Relaxed point defects in Bi3InO6 (R-3)

Each is one defect in a periodic cell, named by the atoms that it adds and removes. Nearby atoms may have rearranged, and its site needn't be the most stable one. Unless it was free, the lattice is the bulk crystal's, which may come from another functional.

Zn in place of one Bi atom (Bi17In6O36Zn, charge -1), loosely relaxed in r2SCAN:
60
Lattice="5.1637 -8.9437 0 -5.1637 -8.9437 0 0 0 -10.749" pbc="T T T"
In -0.019 -17.779 -10.72
O -1.414 -13.138 -10.177
O 1.758 -12.485 -10.11
O -0.471 -10.145 -10.054
O -4.021 -7.576 -9.392
Bi 1.663 -4.083 -9.358
O 0.699 -1.513 -9.383
Bi 0.903 -8.193 -9.305
Bi -2.526 -5.512 -9.309
O 3.603 -8.537 -9.228
In -0.022 -12.006 -8.947
Bi 3.639 -10.792 -8.607
Bi -2.709 -9.35 -8.595
O 1.622 -6.126 -8.599
O -0.975 -7.338 -8.52
O -0.827 -4.273 -8.433
Zn -0.45 -16.048 -8.32
O 0.404 -13.93 -7.958
O -1.85 -11.551 -7.819
O 1.357 -10.735 -7.823
In -0.036 -5.889 -7.187
O 3.916 -10.351 -6.527
O -3.323 -9.401 -6.504
O -0.504 -16.085 -6.418
Bi 0.744 -14.306 -5.872
Bi -2.415 -11.505 -5.757
Bi 1.589 -10.081 -5.797
O 0.668 -7.481 -5.826
O -1.711 -5.792 -5.785
O 1.026 -4.551 -5.818
In -5.157 -8.949 -5.359
O -1.011 -13.276 -4.985
O -0.616 -10.395 -5.041
Bi -1.583 -7.826 -4.997
Bi 2.419 -6.425 -5.042
Bi -0.846 -3.619 -4.99
O 1.76 -12.068 -4.915
O 3.324 -8.467 -4.251
O -3.818 -7.595 -4.252
O 0.406 -1.787 -4.191
In 0.031 -11.921 -3.609
O 1.788 -6.466 -2.952
O -1.33 -7.286 -2.908
O -0.523 -4.132 -2.903
O -1.688 -11.711 -2.26
O 0.683 -13.476 -2.225
O 0.993 -10.532 -2.215
Bi 2.716 -8.475 -2.183
Bi -3.563 -7.059 -2.181
Bi 0.786 -2.279 -2.117
In -0.014 -5.951 -1.785
Bi -1.618 -13.78 -1.458
O -0.691 -16.306 -1.434
Bi 2.43 -12.389 -1.409
Bi -0.817 -9.634 -1.356
O -3.509 -9.123 -1.39
O 4.132 -10.294 -1.27
O -1.844 -5.46 -0.659
O 1.325 -4.609 -0.705
O 0.511 -7.746 -0.633

Zn in place of one Bi atom (Bi17In6O36Zn, charge +1), loosely relaxed in r2SCAN:
60
Lattice="5.1637 -8.9437 0 -5.1637 -8.9437 0 0 0 -10.749" pbc="T T T"
O 1.794 -12.31 -10.156
O -1.432 -13.062 -10.11
O -0.899 -9.967 -9.931
O -4.04 -10.583 -9.543
Bi -2.689 -5.367 -9.373
Bi 1.647 -4.099 -9.373
O 3.69 -8.748 -9.316
Bi 0.838 -8.258 -9.322
O -3.899 -7.852 -9.268
In -0.025 -11.888 -8.964
O 1.332 -6.23 -8.687
Bi 3.527 -10.869 -8.569
Bi -2.545 -9.412 -8.571
O -1.1 -7.785 -8.277
O -1.048 -4.432 -8.34
Zn -0.399 -16.576 -8.179
O 0.732 -13.624 -7.934
O 1.428 -10.58 -7.916
O -1.755 -11.317 -7.78
In -0.133 -5.992 -7.151
O -3.31 -9.375 -6.602
O 3.843 -10.234 -6.538
O -0.488 -16.069 -6.402
Bi 0.8 -14.214 -5.882
O 0.706 -7.519 -5.805
O 1.027 -4.652 -5.84
Bi -2.414 -11.483 -5.701
Bi 1.644 -10.012 -5.73
O -1.686 -5.793 -5.655
In 5.157 -8.948 -5.297
O -0.982 -13.192 -5.09
Bi -1.582 -7.9 -4.969
Bi 2.376 -6.379 -4.992
Bi -0.833 -3.66 -5.049
O 1.762 -12.054 -4.9
O -0.711 -10.326 -4.943
O 0.528 -1.827 -4.282
O 3.247 -8.618 -4.224
O -3.804 -7.669 -4.239
In 0.019 -11.866 -3.589
O -0.468 -4.142 -2.972
O -1.239 -7.467 -2.853
O 1.806 -6.475 -2.879
O -1.809 -11.849 -2.396
O 0.969 -10.363 -2.283
O 0.614 -13.402 -2.176
Bi -3.634 -7.044 -2.207
Bi 0.867 -2.373 -2.191
Bi 2.724 -8.541 -2.148
In -0.023 -5.933 -1.785
Bi 2.479 -12.333 -1.503
Bi -0.924 -9.443 -1.478
O -0.562 -16.406 -1.44
Bi -1.577 -13.778 -1.424
O -3.398 -9.078 -1.439
O 4.169 -10.383 -1.281
O -1.821 -5.286 -0.723
O 1.29 -4.537 -0.685
O 0.278 -7.741 -0.59
In -5.052 -9.002 -0.029

Zn in place of one Bi atom (Bi17In6O36Zn, atomic moments summing to 0.9 μB), loosely relaxed in r2SCAN:
60
Lattice="5.1637 -8.9437 0 -5.1637 -8.9437 0 0 0 -10.749" pbc="T T T"
O -1.417 -13.069 -10.143
O 1.812 -12.379 -10.138
O -0.613 -10.05 -9.994
Bi 1.681 -4.099 -9.358
O 0.755 -1.583 -9.397
O 3.556 -8.723 -9.32
Bi 0.839 -8.25 -9.29
O -4.107 -7.703 -9.313
Bi -2.647 -5.441 -9.33
In -0.005 -11.903 -8.959
Bi 3.586 -10.866 -8.59
Bi -2.675 -9.362 -8.593
O 1.487 -6.163 -8.642
O -1.069 -7.521 -8.383
O -1.001 -4.37 -8.339
Zn -0.532 -16.493 -8.207
O 0.72 -13.636 -7.904
O 1.427 -10.609 -7.877
O -1.824 -11.435 -7.828
In -0.086 -5.96 -7.167
O 3.877 -10.26 -6.55
O -3.309 -9.395 -6.529
O -0.486 -16.08 -6.419
Bi 0.809 -14.239 -5.873
Bi 1.65 -10.038 -5.76
O 0.71 -7.521 -5.819
O 1.041 -4.637 -5.826
Bi -2.409 -11.484 -5.746
O -1.661 -5.788 -5.66
In -5.14 -8.951 -5.317
O -0.975 -13.242 -5.061
O -0.66 -10.364 -5.009
Bi -1.561 -7.874 -4.961
Bi 2.399 -6.378 -5.015
Bi -0.829 -3.663 -5.02
O 1.771 -12.08 -4.907
O 0.511 -1.824 -4.251
O 3.295 -8.589 -4.247
O -3.788 -7.662 -4.219
In 0.012 -11.898 -3.606
O -1.251 -7.426 -2.861
O 1.813 -6.439 -2.921
O -0.474 -4.143 -2.949
O -1.794 -11.826 -2.374
O 0.965 -10.438 -2.278
O 0.641 -13.438 -2.201
Bi 2.743 -8.544 -2.179
Bi -3.594 -7.075 -2.17
Bi 0.848 -2.341 -2.172
In -0.01 -5.951 -1.788
O -0.603 -16.386 -1.482
Bi 2.464 -12.39 -1.473
Bi -1.602 -13.795 -1.44
Bi -0.849 -9.51 -1.398
O -3.444 -9.119 -1.371
O 4.128 -10.328 -1.334
O -1.818 -5.364 -0.701
O 1.317 -4.583 -0.691
O 0.373 -7.757 -0.603
In -5.15 -8.94 -0.02

Hf in place of one Bi atom (Bi17HfIn6O36, charge +1), loosely relaxed in r2SCAN:
60
Lattice="5.1637 -8.9437 0 -5.1637 -8.9437 0 0 0 -10.749" pbc="T T T"
In 0.01 -17.706 -10.738
O -0.501 -10.153 -10.105
O -1.241 -13.667 -9.974
O 1.786 -12.511 -10.036
O 0.767 -16.083 -9.509
Bi 0.823 -8.383 -9.401
Bi -2.415 -5.546 -9.317
Bi 1.628 -4.132 -9.333
O 0.664 -1.404 -9.346
O 3.568 -8.485 -9.231
In -0.022 -11.989 -8.972
Bi 3.616 -10.657 -8.595
O -0.886 -7.34 -8.561
O -0.519 -4.45 -8.612
Hf -0.898 -15.476 -8.53
Bi -2.7 -9.433 -8.536
O 2.058 -6.109 -8.399
O -1.836 -11.362 -7.869
O 1.284 -10.56 -7.876
O 0.177 -13.791 -7.798
In 0.097 -5.967 -7.179
O -0.562 -16.096 -6.666
O 3.857 -10.309 -6.516
O -3.359 -9.479 -6.493
Bi 0.778 -14.264 -5.771
Bi 1.536 -10.087 -5.774
O 0.677 -7.53 -5.787
O -1.638 -5.74 -5.823
O 1.018 -4.559 -5.789
Bi -2.472 -11.472 -5.721
In 5.15 -8.928 -5.397
O 1.626 -12.167 -5.032
Bi -1.571 -7.799 -5.032
Bi 2.444 -6.41 -4.99
Bi -0.824 -3.677 -4.96
O -1.022 -13.389 -4.867
O -0.699 -10.396 -4.932
O 3.335 -8.47 -4.299
O -3.86 -7.551 -4.319
O 0.559 -1.792 -4.217
In -0.01 -11.977 -3.56
O -1.336 -7.266 -2.961
O 1.854 -6.424 -2.912
O -0.505 -4.146 -2.865
O 0.757 -13.522 -2.22
O 1.016 -10.606 -2.214
Bi 2.727 -8.535 -2.216
Bi -3.56 -7.035 -2.229
O -1.675 -11.753 -2.127
Bi 0.816 -2.257 -2.115
In 0.002 -5.984 -1.79
O -0.734 -16.288 -1.471
Bi -0.844 -9.655 -1.465
Bi -1.596 -13.923 -1.406
Bi 2.43 -12.392 -1.367
O 4.159 -10.226 -1.288
O -3.476 -9.097 -1.35
O 0.499 -7.824 -0.709
O -1.85 -5.548 -0.633
O 1.379 -4.748 -0.626

Hf in place of one Bi atom (Bi17HfIn6O36, charge -1), loosely relaxed in r2SCAN:
60
Lattice="5.1637 -8.9437 0 -5.1637 -8.9437 0 0 0 -10.749" pbc="T T T"
In -0.088 -17.634 -10.747
O 1.642 -12.646 -10.183
O -0.485 -10.2 -10.087
O -1.297 -13.702 -9.832
O 0.925 -16.001 -9.693
O 3.481 -7.956 -9.498
Bi -2.59 -5.513 -9.363
Bi 0.75 -8.443 -9.28
O 0.426 -1.292 -9.322
Bi 1.687 -4.393 -9.077
In -0.032 -12.027 -8.941
Bi 3.587 -10.871 -8.648
Bi -2.677 -9.54 -8.604
Hf -0.755 -15.419 -8.503
O -1.129 -7.832 -8.262
O -1.064 -3.932 -8.22
O 0.65 -13.816 -7.871
O 1.163 -10.547 -7.855
O -1.821 -11.463 -7.826
O 2.778 -5.747 -7.581
In -0.096 -5.986 -7.339
O -0.213 -16.146 -6.69
O 3.805 -10.253 -6.597
O -3.316 -9.541 -6.533
Bi 1.634 -10.054 -5.787
O 0.677 -7.48 -5.83
O -1.654 -5.746 -5.786
Bi 0.916 -14.314 -5.74
Bi -2.447 -11.487 -5.691
O 1.005 -4.613 -5.746
In -5.119 -8.964 -5.436
Bi 2.452 -6.234 -5.25
Bi -1.467 -7.893 -5.074
O -0.969 -13.349 -5.003
O 1.713 -12.102 -4.989
Bi -0.86 -3.71 -5.004
O -0.739 -10.362 -4.868
O 3.358 -8.651 -4.365
O -3.824 -7.558 -4.319
O 0.632 -1.766 -4.195
In -0.016 -11.995 -3.581
O -1.183 -7.442 -2.977
O 1.95 -6.245 -2.886
O -0.616 -4.207 -2.911
O 0.923 -13.593 -2.452
O -1.786 -11.913 -2.263
Bi 2.783 -8.523 -2.345
Bi -3.565 -7.051 -2.253
O 0.966 -10.589 -2.248
Bi 0.83 -2.189 -2.106
In 0.028 -6.012 -1.808
O -0.622 -16.309 -1.698
Bi 2.491 -12.452 -1.489
Bi -0.826 -9.608 -1.46
Bi -1.751 -13.975 -1.409
O 4.119 -10.154 -1.377
O -3.525 -9.157 -1.358
O -1.801 -5.452 -0.693
O 0.291 -7.863 -0.615
O 1.414 -4.905 -0.507

Hf in place of one Bi atom (Bi17HfIn6O36, atomic moments summing to 0.7 μB), loosely relaxed in r2SCAN:
60
Lattice="5.1637 -8.9437 0 -5.1637 -8.9437 0 0 0 -10.749" pbc="T T T"
In -0.074 -17.624 -10.735
O -0.388 -10.131 -10.064
O 1.774 -12.608 -10.033
O -1.273 -13.617 -9.942
O 0.787 -15.899 -9.672
O 3.432 -7.977 -9.599
Bi 0.93 -8.401 -9.379
Bi 1.738 -3.977 -9.372
Bi -2.604 -5.655 -9.306
O 0.46 -1.218 -9.249
In 0.021 -11.969 -8.946
Hf -0.994 -15.328 -8.582
Bi 3.702 -11.042 -8.557
Bi -2.662 -9.55 -8.612
O -0.719 -7.209 -8.59
O -0.537 -4.106 -8.385
O 2.183 -5.809 -8.151
O 1.299 -10.578 -7.863
O 0.325 -13.766 -7.829
O -1.831 -11.45 -7.825
In 0.132 -5.865 -7.189
O -0.553 -16.104 -6.739
O 3.84 -10.426 -6.501
O -3.401 -9.623 -6.527
Bi 0.805 -14.336 -5.785
Bi 1.619 -10.126 -5.783
O 0.675 -7.506 -5.792
O -1.597 -5.719 -5.77
Bi -2.502 -11.472 -5.65
O 1.036 -4.636 -5.608
In -0.008 -0.024 -5.46
Bi -1.456 -7.855 -5.079
O 1.66 -12.185 -5.018
Bi 2.458 -6.368 -5.003
O -0.974 -13.472 -4.86
O -0.744 -10.384 -4.881
Bi -0.868 -3.762 -4.88
O -3.901 -7.539 -4.387
O 3.322 -8.636 -4.341
O 0.667 -1.77 -4.15
In -0.004 -12.009 -3.566
O -1.185 -7.473 -2.986
O 1.918 -6.323 -2.896
O -0.676 -4.257 -2.797
O 0.843 -13.574 -2.298
Bi 2.774 -8.63 -2.269
Bi -3.619 -7.066 -2.303
O -1.751 -11.874 -2.215
O 0.997 -10.599 -2.248
Bi 0.878 -2.187 -2.071
In -0.004 -6.052 -1.776
O -0.629 -16.328 -1.704
Bi -1.686 -13.981 -1.451
Bi -0.798 -9.623 -1.456
Bi 2.479 -12.503 -1.376
O 4.132 -10.195 -1.322
O -3.531 -9.131 -1.348
O 0.461 -7.894 -0.71
O -1.869 -5.582 -0.598
O 1.399 -4.872 -0.586

Hf in place of one Bi atom (Bi17HfIn6O36, charge +1), relaxed in HSE06:
60
Lattice="5.1637 -8.9437 0 -5.1637 -8.9437 0 0 0 -10.749" pbc="T T T"
In 0.019 -17.688 -10.744
O -0.485 -10.16 -10.111
O -1.247 -13.647 -9.978
O 1.78 -12.521 -10.048
O 0.743 -16.069 -9.524
Bi 0.795 -8.378 -9.421
Bi -2.393 -5.534 -9.336
Bi 1.624 -4.166 -9.347
O 0.652 -1.36 -9.329
O 3.555 -8.476 -9.249
In -0.008 -11.981 -8.967
Bi 3.631 -10.594 -8.581
O -0.874 -7.341 -8.557
O -0.509 -4.499 -8.63
Hf -0.905 -15.456 -8.536
Bi -2.72 -9.443 -8.513
O 2.07 -6.096 -8.407
O -1.829 -11.342 -7.862
O 1.297 -10.588 -7.853
O 0.143 -13.764 -7.792
In 0.102 -5.984 -7.177
O -0.551 -16.093 -6.681
O 3.844 -10.266 -6.521
O -3.365 -9.499 -6.485
Bi 0.752 -14.249 -5.787
Bi 1.532 -10.128 -5.778
O 0.673 -7.516 -5.762
O -1.618 -5.746 -5.813
O 1.013 -4.584 -5.784
Bi -2.449 -11.465 -5.728
In -0.012 -17.859 -5.397
O 1.606 -12.177 -5.043
Bi -1.562 -7.768 -5.017
Bi 2.428 -6.429 -4.979
Bi -0.795 -3.7 -4.957
O -1.011 -13.39 -4.858
O -0.699 -10.427 -4.94
O 3.362 -8.448 -4.277
O -3.855 -7.555 -4.313
O 0.535 -1.782 -4.212
In -0.01 -11.993 -3.552
O -1.346 -7.245 -2.964
O 1.835 -6.457 -2.923
O -0.469 -4.156 -2.886
O 0.755 -13.515 -2.205
O 1 -10.626 -2.202
Bi 2.754 -8.525 -2.222
Bi -3.558 -7.052 -2.239
O -1.65 -11.777 -2.093
Bi 0.791 -2.231 -2.137
In 0.005 -5.988 -1.793
O -0.733 -16.293 -1.479
Bi -0.832 -9.686 -1.457
Bi -1.59 -13.91 -1.389
Bi 2.406 -12.403 -1.36
O -3.497 -9.091 -1.381
O 4.174 -10.208 -1.31
O 0.447 -7.829 -0.698
O -1.829 -5.517 -0.626
O 1.398 -4.799 -0.613

Hf in place of one Bi atom (Bi17HfIn6O36, atomic moments summing to 0.7 μB), relaxed in HSE06:
60
Lattice="5.1637 -8.9437 0 -5.1637 -8.9437 0 0 0 -10.749" pbc="T T T"
In -0.087 -17.604 -10.736
O 1.742 -12.656 -10.05
O -0.343 -10.141 -10.076
O -1.293 -13.558 -9.936
O 0.776 -15.887 -9.682
O 3.423 -7.917 -9.635
Bi 0.924 -8.374 -9.404
Bi 1.763 -3.998 -9.362
Bi -2.618 -5.679 -9.331
O 0.431 -1.175 -9.244
In 0.031 -11.966 -8.93
Hf -0.981 -15.325 -8.569
Bi -2.684 -9.603 -8.621
O -0.696 -7.16 -8.645
Bi 3.72 -11.05 -8.529
O -0.512 -4.057 -8.295
O 2.167 -5.795 -8.135
O 0.298 -13.775 -7.821
O -1.804 -11.458 -7.789
O 1.3 -10.636 -7.827
In 0.113 -5.859 -7.186
O -0.509 -16.11 -6.76
O -3.434 -9.682 -6.552
O 3.827 -10.398 -6.507
Bi 0.787 -14.351 -5.795
Bi 1.613 -10.164 -5.787
O 0.664 -7.495 -5.791
Bi -2.492 -11.458 -5.655
O -1.582 -5.737 -5.749
O 1.021 -4.641 -5.605
In -0.009 -0.029 -5.467
Bi -1.438 -7.844 -5.063
O 1.642 -12.195 -5.03
Bi 2.435 -6.36 -5.008
O -0.74 -10.411 -4.88
Bi -0.853 -3.777 -4.872
O -0.958 -13.515 -4.83
O -3.893 -7.584 -4.387
O 3.35 -8.573 -4.344
O 0.618 -1.758 -4.132
In 0.001 -12.027 -3.568
O -1.187 -7.443 -2.999
O 1.903 -6.327 -2.921
O -0.659 -4.273 -2.809
O 0.857 -13.579 -2.302
O 0.991 -10.608 -2.257
Bi 2.809 -8.597 -2.297
Bi -3.63 -7.087 -2.329
O -1.72 -11.887 -2.197
Bi 0.845 -2.138 -2.073
In -0.001 -6.05 -1.781
O -0.619 -16.331 -1.711
Bi -1.695 -13.954 -1.441
Bi 2.466 -12.53 -1.362
Bi -0.763 -9.648 -1.445
O -3.552 -9.121 -1.352
O 4.141 -10.167 -1.338
O 0.45 -7.889 -0.704
O -1.864 -5.573 -0.599
O 1.417 -4.893 -0.568

Hf in place of one Bi atom (Bi17HfIn6O36, charge -1), loosely relaxed in HSE06:
60
Lattice="5.1637 -8.9437 0 -5.1637 -8.9437 0 0 0 -10.749" pbc="T T T"
In -0.056 -17.573 -10.746
O 1.615 -12.7 -10.185
O -0.437 -10.24 -10.117
O 0.926 -15.911 -9.718
O -1.345 -13.685 -9.713
O 3.53 -7.909 -9.526
Bi -2.642 -5.5 -9.353
Bi 0.762 -8.6 -9.279
O 0.445 -1.238 -9.346
Bi 1.531 -4.415 -9.012
In -0.048 -12.055 -8.936
Bi 3.639 -10.832 -8.701
Bi -2.653 -9.574 -8.575
Hf -0.8 -15.359 -8.501
O -0.903 -3.827 -8.288
O -1.023 -7.956 -8.199
O 0.668 -13.817 -7.851
O 1.155 -10.56 -7.879
O -1.778 -11.402 -7.778
O 2.724 -5.814 -7.493
In -0.095 -6.111 -7.34
O -0.189 -16.106 -6.677
O 3.791 -10.191 -6.652
O -3.333 -9.54 -6.544
Bi 1.698 -10.062 -5.823
O 0.677 -7.461 -5.781
O -1.623 -5.745 -5.826
Bi 0.9 -14.332 -5.74
Bi -2.46 -11.456 -5.661
O 1.018 -4.617 -5.677
In -5.121 -8.947 -5.454
Bi 2.443 -6.182 -5.26
O -0.947 -13.325 -5.042
O 1.722 -12.06 -5.014
Bi -1.414 -7.931 -5.038
Bi -0.879 -3.795 -5.024
O -0.812 -10.327 -4.814
O 3.363 -8.736 -4.349
O -3.835 -7.544 -4.323
O 0.674 -1.705 -4.185
In -0.006 -11.988 -3.594
O -1.1 -7.527 -2.969
O -0.783 -4.312 -2.95
O 1.929 -6.165 -2.798
O 0.988 -13.604 -2.529
O -1.816 -11.993 -2.323
O 0.954 -10.523 -2.322
Bi 2.816 -8.566 -2.348
Bi -3.628 -7.026 -2.291
Bi 0.847 -2.102 -2.123
In 0.008 -6.038 -1.781
O -0.591 -16.31 -1.75
Bi 2.54 -12.535 -1.513
Bi -0.794 -9.563 -1.5
Bi -1.873 -13.965 -1.387
O 4.131 -10.112 -1.39
O -3.545 -9.155 -1.367
O -1.815 -5.463 -0.672
O 0.269 -7.889 -0.595
O 1.323 -4.843 -0.45

One O vacancy (Bi18In6O35, charge +2), loosely relaxed in r2SCAN:
59
Lattice="5.1637 -8.9437 0 -5.1637 -8.9437 0 0 0 -10.749" pbc="T T T"
In -5.052 -9.024 -10.645
O -0.547 -10.12 -10.058
O 0.688 -16.027 -10.016
O -1.329 -13.213 -10.043
O 1.846 -12.486 -10.047
Bi 1.476 -4.109 -9.363
O 3.576 -8.7 -9.347
Bi 0.851 -8.305 -9.321
Bi -2.573 -5.532 -9.32
O 0.735 -1.551 -9.255
In 0.047 -11.92 -8.934
O 1.6 -6.174 -8.651
Bi -0.938 -15.51 -8.602
Bi 3.587 -10.821 -8.555
O -0.72 -4.429 -8.567
Bi -2.555 -9.486 -8.475
O -1.004 -7.513 -8.473
O 0.608 -13.751 -7.858
O 1.371 -10.552 -7.867
O -1.719 -11.371 -7.759
In -0.066 -6.019 -7.192
O -0.329 -16.125 -6.565
O 3.857 -10.327 -6.483
O -3.185 -9.354 -6.395
O 0.763 -7.589 -5.924
Bi 0.849 -14.292 -5.761
O -1.777 -5.853 -5.844
O 0.984 -4.704 -5.786
Bi -2.388 -11.551 -5.677
Bi 1.628 -10.021 -5.749
In -5.148 -8.958 -5.383
O -0.979 -13.238 -4.958
Bi -1.685 -7.918 -5.01
Bi 2.353 -6.437 -5.023
Bi -0.859 -3.658 -5.015
O 1.786 -12.099 -4.892
O -0.716 -10.378 -4.885
O 0.436 -1.843 -4.274
O 3.261 -8.588 -4.245
O -3.81 -7.641 -4.23
In 0.084 -11.892 -3.584
O 1.602 -6.667 -3.011
O -0.544 -4.109 -2.878
O -1.451 -7.28 -2.819
O 1.087 -10.232 -2.339
Bi 2.534 -8.598 -2.218
Bi 0.799 -2.319 -2.214
O 0.729 -13.347 -2.131
O -1.599 -11.785 -2.144
Bi -3.472 -7.037 -2.145
In -0.025 -5.957 -1.782
Bi 2.523 -12.41 -1.359
O 4.236 -10.204 -1.354
Bi -0.876 -9.552 -1.383
Bi -1.504 -13.742 -1.33
O -3.444 -9.064 -1.335
O 0.453 -7.808 -0.687
O -1.912 -5.49 -0.719
O 1.354 -4.612 -0.725

One O vacancy (Bi18In6O35), loosely relaxed in r2SCAN:
59
Lattice="5.1637 -8.9437 0 -5.1637 -8.9437 0 0 0 -10.749" pbc="T T T"
In 5.15 -8.932 -10.734
O -1.388 -13.106 -10.138
O 1.808 -12.434 -10.081
O -0.444 -10.102 -10.097
O 0.654 -1.581 -9.362
O 3.494 -8.748 -9.33
Bi 0.821 -8.277 -9.342
O -4.155 -7.662 -9.278
Bi -2.474 -5.519 -9.345
Bi 1.665 -4.107 -9.341
In 0.004 -11.932 -8.957
Bi 3.592 -10.883 -8.595
Bi -2.734 -9.395 -8.603
O -1.02 -7.369 -8.519
O 1.675 -6.146 -8.512
O -0.801 -4.398 -8.472
Bi -0.815 -15.83 -8.294
O 0.584 -13.721 -7.806
O -1.833 -11.527 -7.838
O 1.298 -10.54 -7.845
In -0.039 -5.969 -7.168
O 3.858 -10.377 -6.517
O -3.283 -9.408 -6.518
Bi -2.393 -11.5 -5.767
Bi 1.581 -10.018 -5.778
O 0.72 -7.543 -5.824
O -1.754 -5.794 -5.786
O 0.998 -4.638 -5.766
Bi 0.927 -14.12 -5.748
In -0.016 -17.832 -5.479
O -0.993 -13.268 -4.975
O 1.698 -12.155 -4.981
O -0.651 -10.376 -5.009
Bi -1.629 -7.849 -4.979
Bi 2.409 -6.376 -5.026
Bi -0.799 -3.591 -4.997
O 3.337 -8.465 -4.287
O 0.438 -1.779 -4.262
O -3.81 -7.666 -4.234
In -0.001 -11.91 -3.58
O 1.81 -6.43 -2.974
O -1.326 -7.305 -2.902
O -0.501 -4.11 -2.908
O -1.714 -11.747 -2.252
O 1.015 -10.512 -2.267
O 0.701 -13.464 -2.226
Bi 2.757 -8.507 -2.208
Bi -3.583 -7.073 -2.164
Bi 0.819 -2.288 -2.183
In -0.002 -5.947 -1.803
O -0.656 -16.353 -1.412
Bi -1.606 -13.787 -1.417
Bi 2.44 -12.376 -1.413
O 4.145 -10.302 -1.354
Bi -0.813 -9.578 -1.417
O -3.458 -9.117 -1.326
O 0.469 -7.766 -0.68
O -1.813 -5.437 -0.677
O 1.348 -4.633 -0.691

One O vacancy (Bi18In6O35, charge +1, atomic moments summing to 0.6 μB), loosely relaxed in r2SCAN:
59
Lattice="5.1637 -8.9437 0 -5.1637 -8.9437 0 0 0 -10.749" pbc="T T T"
In -5.154 -8.958 -10.74
O -1.298 -13.267 -10.053
O 1.817 -12.485 -10.083
O -0.557 -10.122 -10.063
O 0.872 -16.185 -9.751
O 3.533 -8.706 -9.333
Bi 0.846 -8.298 -9.333
Bi -2.532 -5.536 -9.331
Bi 1.498 -4.109 -9.344
O 0.683 -1.515 -9.317
In 0.028 -11.922 -8.943
Bi -0.878 -15.52 -8.589
Bi 3.603 -10.809 -8.581
O 1.615 -6.173 -8.617
O -0.666 -4.401 -8.559
Bi -2.633 -9.455 -8.525
O -1.006 -7.464 -8.485
O 1.339 -10.545 -7.869
O 0.577 -13.734 -7.838
O -1.766 -11.366 -7.793
In -0.046 -6 -7.182
O -0.353 -16.095 -6.537
O 3.856 -10.301 -6.504
O -3.238 -9.371 -6.434
Bi 0.84 -14.272 -5.752
Bi 1.633 -10.026 -5.76
O 0.715 -7.549 -5.838
O -1.749 -5.816 -5.832
O 1.004 -4.67 -5.787
Bi -2.396 -11.515 -5.702
In -5.153 -8.951 -5.374
O -0.99 -13.238 -4.982
Bi -1.654 -7.892 -5.015
Bi 2.374 -6.413 -5.007
Bi -0.844 -3.662 -5.006
O 1.769 -12.08 -4.913
O -0.711 -10.363 -4.884
O 3.303 -8.537 -4.262
O 0.449 -1.836 -4.256
O -3.812 -7.625 -4.24
In 0.059 -11.916 -3.578
O 1.716 -6.539 -2.956
O -1.429 -7.283 -2.863
O -0.523 -4.153 -2.903
O 0.71 -13.466 -2.209
O 1.065 -10.445 -2.216
Bi 2.618 -8.546 -2.191
Bi -3.495 -7.062 -2.164
Bi 0.805 -2.347 -2.189
O -1.619 -11.813 -2.143
In -0.021 -5.975 -1.779
Bi 2.474 -12.405 -1.401
Bi -0.851 -9.614 -1.392
O -3.471 -9.125 -1.362
Bi -1.538 -13.811 -1.349
O 4.182 -10.364 -1.316
O 0.491 -7.827 -0.709
O -1.898 -5.534 -0.698
O 1.336 -4.638 -0.687

One O vacancy (Bi18In6O35, charge +2), relaxed in HSE06:
59
Lattice="5.1637 -8.9437 0 -5.1637 -8.9437 0 0 0 -10.749" pbc="T T T"
O 1.788 -12.444 -10.09
O -0.561 -10.149 -10.077
O -1.191 -13.655 -9.955
O 0.829 -16.09 -9.666
O 3.502 -8.595 -9.411
Bi 0.81 -8.252 -9.384
Bi -2.456 -5.513 -9.38
Bi 1.44 -4.147 -9.37
O 0.657 -1.413 -9.359
In 0.048 -11.887 -8.942
Bi -0.869 -15.353 -8.632
Bi 3.613 -10.62 -8.583
O 1.673 -6.155 -8.614
O -0.6 -4.425 -8.576
Bi -2.685 -9.463 -8.547
O -1 -7.367 -8.532
O -1.755 -11.331 -7.85
O 1.357 -10.491 -7.815
O 0.511 -13.629 -7.745
In -0.019 -6.027 -7.182
O 3.829 -10.054 -6.529
O -3.362 -9.456 -6.486
Bi -2.375 -11.497 -5.758
Bi 1.612 -9.987 -5.763
O 0.76 -7.592 -5.836
Bi 0.922 -14.026 -5.701
O -1.671 -5.746 -5.745
O 1.021 -4.752 -5.739
In 0.093 -0.236 -5.172
O 1.659 -12.169 -4.97
Bi -1.633 -7.858 -5.011
Bi 2.396 -6.403 -5.004
O -0.984 -13.251 -4.946
O -0.74 -10.363 -4.906
Bi -0.743 -3.766 -4.935
O 3.433 -8.519 -4.282
O -3.825 -7.683 -4.314
O 0.669 -1.974 -4.155
In -0.075 -11.903 -3.521
O -1.366 -7.322 -2.961
O 1.828 -6.407 -2.994
O -0.471 -4.2 -2.898
O 0.627 -13.489 -2.197
O 0.976 -10.619 -2.167
Bi 2.794 -8.581 -2.229
Bi -3.556 -7.092 -2.215
O -1.742 -11.799 -2.105
Bi 0.842 -2.356 -2.047
In -0.026 -6.017 -1.811
O -0.723 -16.323 -1.514
Bi -1.58 -13.915 -1.41
Bi 2.355 -12.399 -1.408
O 4.15 -10.241 -1.386
Bi -0.844 -9.642 -1.394
O -3.486 -9.115 -1.383
O 0.425 -7.807 -0.696
O -1.889 -5.532 -0.685
O 1.295 -4.713 -0.654
In 0.006 -17.765 -0.03
